Relaxed surfaces of Hf3BN2 (Immm)

Miller indices refer to the conventional cell with roughly a = 3.3 Å, b = 4.6 Å, c = 9.8 Å. A slab's termination, or an adsorbate's site, needn't be the most stable one. Unless it was free, the lattice is the bulk crystal's, which may come from another functional.

A (103) slab (4 B, 12 Hf and 8 N atoms), relaxed in RPBE:
24
Lattice="4.6505 0 0 -2.3252 7.0162 0 0 0 22.0397" pbc="T T F"
B 0 4.702 7.393
N 2.325 2.319 7.519
N 0 0.008 7.557
Hf 0 2.295 7.587
Hf 2.325 4.671 7.619
Hf 2.325 0.045 7.664
B 0 2.344 9.837
N 2.325 4.681 9.812
N 0 7.008 9.807
Hf 2.325 2.338 9.897
Hf 0 4.677 9.879
Hf 2.325 7.01 9.872
Hf 0 7.012 12.142
Hf 0 2.341 12.168
N 2.325 2.343 12.232
N 0 4.67 12.228
Hf 2.325 4.674 12.161
B 2.325 7.007 12.203
Hf 2.325 2.289 14.376
Hf 0 4.68 14.421
Hf 0 0.04 14.453
N 2.325 0.016 14.52
N 0 2.327 14.483
B 2.325 4.649 14.647

A (103) slab with H added as an adsorbate (8 B, 1 H, 24 Hf and 16 N atoms), relaxed in RPBE with the first 24 atoms held:
49
Lattice="2.3252 7.0162 0 -9.301 0 0 0 0 22.0397" pbc="T T F"
B -4.65 4.702 6.143
B 0 4.702 6.143
N -4.65 0.008 6.307
N 0 0.008 6.307
N -6.976 2.319 6.269
Hf -4.65 2.295 6.337
N -2.325 2.319 6.269
Hf 0 2.295 6.337
Hf -6.976 0.045 6.414
Hf -2.325 0.045 6.414
Hf -6.976 4.671 6.369
Hf -2.325 4.671 6.369
Hf -6.976 2.338 8.647
B -4.65 2.344 8.587
Hf -2.325 2.338 8.647
B 0 2.344 8.587
N -6.976 4.681 8.562
Hf -4.65 4.677 8.629
N -2.325 4.681 8.562
Hf 0 4.677 8.629
Hf -6.976 7.01 8.622
N -4.65 7.008 8.557
Hf -2.325 7.01 8.622
N 0 7.008 8.557
Hf -4.647 2.343 10.914
Hf -0.007 2.342 10.915
Hf -6.971 4.669 10.91
Hf -2.323 4.678 10.899
Hf -4.65 7.012 10.885
Hf -0.001 7.015 10.891
N -6.976 2.347 10.985
N -2.328 2.347 10.977
N -4.648 4.671 10.976
N 0.005 4.668 10.981
B -6.979 7.002 10.964
B -2.326 7.011 10.952
Hf -6.967 2.271 13.115
Hf -2.334 2.307 13.121
Hf -4.628 4.7 13.149
Hf -4.64 0.042 13.198
Hf -0.014 0.075 13.203
N -4.647 2.329 13.22
N -0.004 2.339 13.239
Hf -0.033 4.686 13.153
N -2.333 0.03 13.261
N -6.979 0.055 13.259
B -2.338 4.662 13.411
B -6.981 4.674 13.488
H -6.463 4.001 14.434

A (103) slab with H added as an adsorbate (8 B, 1 H, 24 Hf and 16 N atoms), relaxed in RPBE with the first 24 atoms held:
49
Lattice="2.3252 7.0162 0 -9.301 0 0 0 0 22.0397" pbc="T T F"
B -4.65 4.702 6.143
B 0 4.702 6.143
N -4.65 0.008 6.307
N 0 0.008 6.307
N -6.976 2.319 6.269
Hf -4.65 2.295 6.337
N -2.325 2.319 6.269
Hf 0 2.295 6.337
Hf -6.976 0.045 6.414
Hf -2.325 0.045 6.414
Hf -6.976 4.671 6.369
Hf -2.325 4.671 6.369
Hf -6.976 2.338 8.647
B -4.65 2.344 8.587
Hf -2.325 2.338 8.647
B 0 2.344 8.587
N -6.976 4.681 8.562
Hf -4.65 4.677 8.629
N -2.325 4.681 8.562
Hf 0 4.677 8.629
Hf -6.976 7.01 8.622
N -4.65 7.008 8.557
Hf -2.325 7.01 8.622
N 0 7.008 8.557
Hf -4.648 2.338 10.915
Hf -0.002 2.342 10.912
Hf -6.977 4.68 10.91
Hf -2.326 4.671 10.902
Hf -4.647 7.013 10.887
Hf -0.003 7.01 10.889
N -2.324 2.339 10.974
N -6.972 2.351 10.985
N -4.655 4.668 10.978
N 0.003 4.663 10.978
B -6.974 7.005 10.958
B -2.323 7.004 10.953
Hf -6.959 2.249 13.12
Hf -2.334 2.291 13.116
Hf -4.636 0.024 13.199
Hf -0.007 0.056 13.195
N -4.642 2.321 13.221
N 0.011 2.296 13.219
Hf -4.615 4.687 13.155
Hf -0.017 4.665 13.151
N -6.968 0.011 13.277
N -2.327 0.019 13.254
B -2.31 4.641 13.41
B -6.969 4.622 13.488
H -7.542 5.256 14.43

A (103) slab with N added as an adsorbate (8 B, 24 Hf and 17 N atoms), relaxed in RPBE with the first 24 atoms held:
49
Lattice="2.3252 7.0162 0 -9.301 0 0 0 0 22.0397" pbc="T T F"
B -4.65 4.702 6.143
B 0 4.702 6.143
N -4.65 0.008 6.307
N 0 0.008 6.307
N -6.976 2.319 6.269
Hf -4.65 2.295 6.337
N -2.325 2.319 6.269
Hf 0 2.295 6.337
Hf -6.976 0.045 6.414
Hf -2.325 0.045 6.414
Hf -6.976 4.671 6.369
Hf -2.325 4.671 6.369
Hf -6.976 2.338 8.647
B -4.65 2.344 8.587
Hf -2.325 2.338 8.647
B 0 2.344 8.587
N -6.976 4.681 8.562
Hf -4.65 4.677 8.629
N -2.325 4.681 8.562
Hf 0 4.677 8.629
Hf -6.976 7.01 8.622
N -4.65 7.008 8.557
Hf -2.325 7.01 8.622
N 0 7.008 8.557
Hf -6.973 0.018 10.901
Hf -4.66 2.345 10.926
Hf 0.011 2.346 10.915
Hf -6.961 4.673 10.902
Hf -2.348 4.677 10.903
B -2.323 7.007 10.943
Hf 0.005 7.011 10.878
N -6.968 2.345 10.977
N -2.328 2.348 10.958
N -4.658 4.685 10.969
N -0.004 4.67 10.964
B 2.321 7.007 10.958
Hf -2.354 2.293 13.097
Hf -0.069 4.663 13.137
Hf -4.614 0.034 13.19
Hf -0.038 0.124 13.184
Hf -6.943 2.262 13.2
N -4.568 2.265 13.161
N 0.029 2.369 13.246
Hf -4.645 4.727 13.222
N -6.987 0.04 13.28
N -2.33 0.03 13.255
B -2.338 4.657 13.391
B -7.006 4.741 13.656
N -6.308 3.881 14.499
